Relaxed point defects in CoZnSb2 (P-3m1)

Each is one defect in a periodic cell, named by the atoms that it adds and removes. Nearby atoms may have rearranged, and its site needn't be the most stable one. Unless it was free, the lattice is the bulk crystal's, which may come from another functional.

One Co vacancy (Co11Sb24Zn12), relaxed in r2SCAN:
47
Lattice="8.3189 0 -5.0973 -4.1595 7.2044 -5.0973 4.1595 7.2044 5.0973" pbc="T T T"
Zn 4.159 7.204 -7.703
Sb 4.164 4.804 -6.129
Sb 2.079 8.4 -6.129
Sb 6.235 8.409 -6.129
Co 2.08 3.602 -5.097
Co 6.253 3.572 -5.096
Co -0.034 7.207 -5.096
Co 4.159 7.204 -5.091
Co 6.258 10.834 -5.096
Sb 4.152 2.401 -4.062
Sb 2.072 6.009 -4.068
Sb 6.239 5.994 -4.068
Sb 0.003 9.613 -4.062
Sb 4.168 9.61 -4.068
Sb 8.323 9.6 -4.062
Sb 8.315 2.384 -4.045
Sb -2.093 6.016 -4.045
Sb 6.256 13.214 -4.045
Zn 2.084 3.624 -2.553
Zn 8.298 7.197 -2.553
Zn 2.097 10.792 -2.553
Zn 4.159 0 -2.549
Zn -2.08 3.602 -2.549
Zn 6.222 3.617 -2.544
Zn 0.021 7.212 -2.544
Zn 4.159 7.204 -2.549
Zn 6.235 10.785 -2.544
Sb 2.062 1.195 -1.052
Sb 10.412 8.393 -1.052
Sb 0.004 12.025 -1.052
Sb -0.004 4.809 -1.035
Sb 4.151 4.799 -1.029
Sb 8.316 4.796 -1.035
Sb 2.08 8.414 -1.029
Sb 6.247 8.4 -1.029
Sb 4.167 12.008 -1.035
Co 2.06 3.575 -0.001
Co 6.239 3.602 0
Co 0 7.204 0
Co 4.159 7.204 -0.006
Co 8.353 7.202 -0.001
Co 2.065 10.837 -0.001
Sb 2.083 6 1.032
Sb 6.24 6.009 1.032
Sb 4.155 9.604 1.032
Zn 2.08 3.602 2.549
Zn 4.159 7.204 2.606

One Zn vacancy (Co12Sb24Zn11), relaxed in r2SCAN:
47
Lattice="8.3189 0 -5.0973 -4.1595 7.2044 -5.0973 4.1595 7.2044 5.0973" pbc="T T T"
Zn 6.189 3.648 -7.653
Zn 0.064 7.225 -7.653
Zn 6.225 10.741 -7.653
Sb 4.153 4.909 -6.138
Sb 6.151 8.346 -6.138
Sb 2.175 8.358 -6.138
Co 2.067 3.624 -5.099
Co 6.239 3.602 -5.097
Co 0 7.204 -5.097
Co 8.306 7.182 -5.099
Co 2.106 10.807 -5.099
Co 6.239 10.807 -5.097
Co 4.159 7.204 -4.967
Sb 8.326 2.295 -4.057
Sb 4.161 2.44 -4.095
Sb -2.175 6.051 -4.057
Sb 0.032 9.586 -4.095
Sb 8.285 9.588 -4.095
Sb 6.328 13.267 -4.057
Sb 2.054 6.007 -4.028
Sb 6.25 5.98 -4.028
Sb 4.175 9.627 -4.028
Zn 2.08 3.602 -2.549
Zn 6.289 3.557 -2.541
Zn -0.064 7.184 -2.541
Zn 4.159 7.204 -2.507
Zn 8.319 7.204 -2.549
Zn 2.08 10.807 -2.549
Zn 6.253 10.873 -2.541
Sb 2.106 1.198 -1.07
Sb 10.388 8.429 -1.07
Sb -0.016 11.986 -1.07
Sb -0.001 4.765 -1.003
Sb 4.179 4.788 -1.029
Sb 8.353 4.821 -1.003
Sb 2.057 8.395 -1.029
Sb 6.242 8.43 -1.029
Sb 4.127 12.028 -1.003
Co 2.093 3.58 0.001
Co 4.159 7.204 0
Co 8.332 7.227 0.001
Co 2.054 10.807 0.001
Sb 2.077 5.979 1.029
Sb 6.262 6.014 1.029
Sb 4.139 9.62 1.029
Zn 4.159 7.204 2.507
Co 4.159 7.204 4.967

One Sb vacancy (Co12Sb23Zn12), relaxed in r2SCAN:
47
Lattice="8.3189 0 -5.0973 -4.1595 7.2044 -5.0973 4.1595 7.2044 5.0973" pbc="T T T"
Co 4.166 7.188 -10.18
Zn 4.171 7.447 -7.698
Zn 6.24 3.63 -7.634
Sb 4.151 4.897 -6.161
Sb 6.232 8.543 -6.159
Sb 2.045 8.458 -6.109
Co 2.079 3.63 -5.11
Co 6.212 3.669 -5.091
Co -0.033 7.236 -5.092
Co 8.305 7.218 -5.1
Co 4.136 7.262 -5.107
Co 6.242 10.832 -4.966
Zn 8.264 2.403 -4.344
Sb 4.179 2.443 -4.088
Sb -2.113 6.001 -4.084
Sb 2.06 6.043 -4.074
Sb 6.224 6.069 -4.101
Sb 4.137 9.63 -4.035
Sb 8.328 9.602 -4.023
Sb -0.108 9.679 -4.033
Sb 6.247 13.261 -4.02
Zn 2.086 3.633 -2.608
Zn 6.445 3.577 -2.621
Zn 4.157 7.235 -2.551
Zn 4.118 0.054 -2.54
Zn -0.051 7.217 -2.544
Zn 8.378 7.185 -2.543
Zn 2.024 10.791 -2.541
Zn 6.232 10.831 -2.509
Sb 4.254 4.819 -1.094
Sb 8.424 4.767 -1.055
Sb 2.032 1.247 -0.973
Sb 0.013 4.791 -0.974
Sb 2.076 8.377 -0.996
Sb 6.254 8.415 -1.03
Sb 10.431 8.438 -0.983
Sb -0.091 11.956 -1.04
Sb 4.126 12.029 -1.031
Co 2.156 3.664 -0.172
Co 6.248 3.619 -0.001
Co 4.169 7.2 0.002
Co 8.335 7.214 -0.006
Co 2.067 10.799 0.001
Sb 6.27 6 1.01
Sb 4.157 9.606 1.037
Sb 2.094 5.904 1.051
Zn 4.161 7.164 2.551
